Relaxed crystal structures

Ba5In4Te4S7 (Imm2), relaxed in HSE06:
{"group": "Imm2", "cell": {"a": 4.396, "b": 39.463, "c": 7.434}, "sites": [["Ba", "2a", 0, 0, 0], ["Ba", "4d", 0, 0.1135, 0.1481], ["Ba", "4d", 0, 0.1834, 0.6475], ["In", "4d", 0, 0.3021, 0.6227], ["In", "4d", 0, 0.4465, 0.007], ["Te", "4d", 0, 0.0887, 0.6446], ["Te", "4d", 0, 0.24, 0.053], ["S", "2b", 0, 0.5, 0.1817], ["S", "4d", 0, 0.3409, 0.8766], ["S", "4d", 0, 0.3476, 0.3957], ["S", "4d", 0, 0.4479, 0.6757]]}

BaIn2Te4 (Cccm), relaxed in HSE06:
{"group": "Cccm", "cell": {"a": 7.219, "b": 12.219, "c": 12.309}, "sites": [["Ba", "4a", 0, 0, 0.25], ["In", "8l", 0.0019, 0.2634, 0], ["Te", "8k", 0.25, 0.25, 0.176], ["Te", "8l", 0.229, 0.925, 0]]}

Ba2YInSe5 (Cmc21), relaxed in HSE06:
{"group": "Cmc2_1", "cell": {"a": 4.278, "b": 19.017, "c": 13.436}, "sites": [["Ba", "4a", 0, 0.1178, 0], ["Ba", "4a", 0, 0.1317, 0.3655], ["Y", "4a", 0, 0.2106, 0.6607], ["In", "4a", 0, 0.4453, 0.2438], ["Se", "4a", 0, 0.0513, 0.6316], ["Se", "4a", 0, 0.2907, 0.0214], ["Se", "4a", 0, 0.3121, 0.3087], ["Se", "4a", 0, 0.3552, 0.6795], ["Se", "4a", 0, 0.4962, 0.9122]]}

BaIn2P2 (P21/m), relaxed in HSE06:
{"group": "P2_1/m", "cell": {"a": 10.056, "b": 4.195, "c": 13.116, "beta": 94.64}, "sites": [["Ba", "2e", 0.0563, 0.25, 0.3448], ["Ba", "2e", 0.6567, 0.25, 0.9055], ["In", "2e", 0.0506, 0.25, 0.9047], ["In", "2e", 0.2704, 0.25, 0.7825], ["In", "2e", 0.4566, 0.25, 0.3373], ["In", "2e", 0.6889, 0.25, 0.4656], ["P", "2e", 0.1094, 0.25, 0.104], ["P", "2e", 0.1743, 0.25, 0.5901], ["P", "2e", 0.5802, 0.25, 0.1641], ["P", "2e", 0.7007, 0.25, 0.6642]]}

Ba3In2O5F2 (I4/mmm), relaxed in HSE06:
{"group": "I4/mmm", "cell": {"a": 4.193, "c": 22.801}, "sites": [["Ba", "2a", 0, 0, 0], ["Ba", "4e", 0, 0, 0.176], ["In", "4e", 0, 0, 0.4087], ["O", "2b", 0, 0, 0.5], ["O", "8g", 0, 0.5, 0.1037], ["F", "4e", 0, 0, 0.2949]]}

Ba2InSbSe5 (Cmc21), relaxed in HSE06:
{"group": "Cmc2_1", "cell": {"a": 4.302, "b": 19.223, "c": 13.265}, "sites": [["Ba", "4a", 0, 0.113, 0], ["Ba", "4a", 0, 0.1294, 0.3789], ["In", "4a", 0, 0.4382, 0.2402], ["Sb", "4a", 0, 0.2181, 0.6645], ["Se", "4a", 0, 0.0442, 0.6299], ["Se", "4a", 0, 0.2821, 0.0252], ["Se", "4a", 0, 0.3113, 0.3182], ["Se", "4a", 0, 0.3525, 0.687], ["Se", "4a", 0, 0.497, 0.9085]]}

Ba3In2P4 (C2/c), relaxed in HSE06:
{"group": "C2/c", "cell": {"a": 14.032, "b": 10.887, "c": 7.118, "beta": 90.32}, "sites": [["Ba", "4e", 0, 0.099, 0.25], ["Ba", "8f", 0.1235, 0.3704, 0.5458], ["In", "8f", 0.2037, 0.1223, 0.9151], ["P", "8f", 0.1169, 0.3248, 0.025], ["P", "8f", 0.158, 0.0847, 0.5687]]}

Ba3InSe4Cl (I4/mcm), relaxed in HSE06:
{"group": "I4/mcm", "cell": {"a": 8.607, "c": 15.191}, "sites": [["Ba", "4a", 0, 0, 0.25], ["Ba", "8h", 0.1543, 0.6543, 0], ["In", "4b", 0, 0.5, 0.25], ["Se", "16l", 0.1609, 0.6609, 0.3577], ["Cl", "4c", 0, 0, 0]]}

Ba2BiInSe5 (Cmc21), relaxed in HSE06:
{"group": "Cmc2_1", "cell": {"a": 4.326, "b": 19.312, "c": 13.34}, "sites": [["Ba", "4a", 0, 0.1131, 0], ["Ba", "4a", 0, 0.1283, 0.3733], ["Bi", "4a", 0, 0.2166, 0.6614], ["In", "4a", 0, 0.4406, 0.2416], ["Se", "4a", 0, 0.0456, 0.6312], ["Se", "4a", 0, 0.2832, 0.017], ["Se", "4a", 0, 0.3134, 0.3164], ["Se", "4a", 0, 0.3564, 0.6841], ["Se", "4a", 0, 0.4968, 0.9099]]}
